Relaxed surfaces of TeAs2O8 (P21/c)

Miller indices refer to the conventional cell with roughly a = 9.2 Å, b = 5.2 Å, c = 5.2 Å, beta = 91.7°. A slab's termination, or an adsorbate's site, needn't be the most stable one. Unless it was free, the lattice is the bulk crystal's, which may come from another functional.

A (100) slab (8 As, 32 O and 4 Te atoms), relaxed in r2SCAN:
44
Lattice="5.1592 0 0 0 5.1307 0 0 0 31.7513" pbc="T T F"
O 2.357 3.082 6.652
O 4.937 4.614 6.652
As 4.519 0.326 7.934
As 1.94 2.239 7.934
O 2.832 0.747 8.209
O 0.252 1.818 8.209
O 2.225 3.114 9.425
O 4.804 4.582 9.425
O 1.309 0.963 10.853
O 3.889 1.602 10.853
Te 2.282 2.566 11.267
Te 4.861 5.13 11.267
O 0.655 3.511 11.654
O 3.234 4.185 11.654
O 4.914 0.569 13.108
O 2.335 1.997 13.108
O 4.164 3.358 14.153
O 1.585 4.338 14.153
As 2.503 2.928 14.597
As 5.082 4.768 14.597
O 3.954 0.754 15.396
O 1.374 1.812 15.396
O 2.883 3.319 16.356
O 0.304 4.377 16.356
As 4.335 0.363 17.154
As 1.755 2.203 17.154
O 2.673 0.792 17.598
O 0.094 1.773 17.598
O 1.923 3.134 18.644
O 4.503 4.562 18.644
O 1.023 0.946 20.097
O 3.603 1.62 20.097
Te 4.556 0.001 20.484
Te 1.976 2.565 20.484
O 0.369 3.528 20.898
O 2.949 4.168 20.898
O 4.613 0.548 22.327
O 2.033 2.017 22.327
O 4.006 3.312 23.542
O 1.426 4.384 23.542
As 2.318 2.892 23.817
As 4.898 4.804 23.817
O 4.48 0.517 25.099
O 1.9 2.049 25.099
